Relaxed surfaces of NbRhGa3Ru3 (R-3m)

Miller indices refer to the conventional cell with roughly a = 8.6 Å, c = 5.2 Å. A slab's termination, or an adsorbate's site, needn't be the most stable one. Unless it was free, the lattice is the bulk crystal's, which may come from another functional.

A (10-11) slab (9 Ga, 3 Nb, 3 Rh and 9 Ru atoms), relaxed in PBEsol with the first 8 atoms held:
24
Lattice="5.2377 0 0 -1.7369 4.9414 0 0 0 25.5058" pbc="T T F"
Ru 0.868 1.226 11.68
Ga 3.487 1.226 11.68
Ga 0 3.696 11.68
Rh 2.619 3.696 11.68
Nb 1.737 2.452 13.826
Ru 4.356 2.452 13.826
Ru 0.868 4.922 13.826
Ga 3.487 4.922 13.826
Ga 3.555 1.187 7.353
Ga -0.059 3.747 7.353
Rh 0.926 1.307 7.454
Ru 2.582 3.645 7.462
Nb 3.49 4.926 9.421
Ga 1.74 2.455 9.563
Ru 4.358 2.468 9.58
Ru 0.883 4.929 9.58
Ga 3.474 1.225 15.944
Ga 0.004 3.684 15.944
Rh 0.861 1.215 15.987
Ru 2.619 3.696 15.98
Ru 4.358 2.454 17.996
Ru 0.87 4.925 17.996
Nb 3.445 4.862 18.151
Ga 1.733 2.446 18.315

A (11-20) slab (9 Ga, 3 Nb, 3 Rh and 9 Ru atoms), relaxed in PBEsol with the first 8 atoms held:
24
Lattice="5.2377 0 0 -1.764 4.9605 0 0 0 25.4646" pbc="T T F"
Ga 0 0 11.664
Rh 2.619 0 11.664
Ru -0.882 2.48 11.664
Nb 1.737 2.48 11.664
Ru 0.868 1.24 13.801
Ga 3.487 1.24 13.801
Ga -0.014 3.72 13.801
Ru 2.605 3.72 13.801
Ga 1.737 2.48 7.218
Nb 0 0 7.391
Ru 2.619 0 7.498
Rh -0.882 2.48 7.507
Ru 0.875 1.233 9.508
Ga 3.488 1.249 9.546
Ga -0.014 3.711 9.546
Ru 2.599 3.727 9.508
Ru 2.619 0 15.898
Rh -0.882 2.48 15.898
Ga 1.737 2.48 15.91
Nb 0 0 16.068
Ru 0.893 1.324 17.996
Ru 2.581 3.636 17.996
Ga 3.542 1.162 18.146
Ga -0.068 3.799 18.146

A (01-12) slab (15 Ga, 5 Nb, 5 Rh and 15 Ru atoms), relaxed in PBEsol:
40
Lattice="5.2377 0 0 0 8.5477 0 0 0 27.1811" pbc="T T F"
Ga 5.213 2.248 7.447
Ru 2.624 2.147 7.662
Nb 3.463 4.217 8.535
Ga 3.558 8.495 8.636
Rh 0.884 0.118 8.662
Ru 0.827 4.254 8.803
Ga 1.725 6.464 9.696
Ru 4.343 6.354 9.833
Ga 1.71 2.139 9.979
Ru 4.317 2.181 9.955
Nb 5.233 8.482 11.033
Rh 2.631 4.32 11.1
Ru 2.63 8.518 11.128
Ga 5.23 4.269 11.174
Ru 0.88 6.399 12.338
Ga 3.49 6.408 12.346
Ru 0.86 2.102 12.368
Ga 3.479 2.125 12.364
Nb 1.737 4.243 13.591
Ru 4.356 4.277 13.591
Ga 1.737 8.521 13.591
Rh 4.356 8.526 13.591
Ru 2.614 2.102 14.813
Ga 5.232 2.125 14.818
Ru 2.594 6.399 14.844
Ga 5.221 6.408 14.835
Ga 3.482 4.269 16.007
Rh 0.842 4.32 16.081
Ru 0.843 8.518 16.053
Nb 3.479 8.482 16.148
Ga 1.764 2.139 17.202
Ru 4.394 2.181 17.226
Ru 4.368 6.354 17.348
Ga 1.748 6.464 17.485
Ru 2.647 4.254 18.378
Rh 2.59 0.118 18.519
Ga 5.153 8.495 18.545
Nb 0.011 4.217 18.646
Ru 0.85 2.147 19.519
Ga 3.498 2.248 19.734

A (21-31) slab (15 Ga, 5 Nb, 5 Rh and 15 Ru atoms), relaxed in PBEsol with the first 16 atoms held:
40
Lattice="5.2377 0 0 -0.0271 8.5808 0 0 0 25.898" pbc="T T F"
Ru 0.868 0.011 11.096
Ga 3.487 0.011 11.096
Ru 0.855 4.301 11.096
Nb 3.474 4.301 11.096
Ru 2.605 2.162 12.331
Ga 5.224 2.162 12.331
Rh 2.592 6.452 12.331
Ga 5.211 6.452 12.331
Nb 1.737 0.022 13.567
Ru 4.356 0.022 13.567
Ga 1.723 4.312 13.567
Ru 4.342 4.312 13.567
Rh 0.855 2.173 14.802
Ga 3.474 2.173 14.802
Ru 0.841 6.463 14.802
Ga 3.46 6.463 14.802
Ga 3.466 2.098 7.435
Ga 3.423 6.466 7.488
Ru 0.842 2.124 7.604
Rh 0.834 6.413 7.603
Nb 5.182 0.009 8.466
Ru 2.599 4.255 8.63
Ga 5.166 4.293 8.582
Ru 2.596 0.009 8.676
Rh 4.357 2.147 9.913
Ga 1.737 2.154 9.92
Ga 1.729 6.429 9.905
Ru 4.34 6.441 9.917
Ru 2.605 0.025 16.039
Ga 5.213 0.021 15.962
Ru 2.583 4.319 15.998
Nb 5.19 4.34 16.098
Ru 4.298 2.065 17.308
Rh 4.251 6.584 17.331
Ga 1.689 2.24 17.414
Ga 1.661 6.444 17.38
Ru 0.79 0.045 18.314
Ru 0.727 4.349 18.373
Ga 3.438 4.296 18.439
Nb 3.235 0.116 18.466
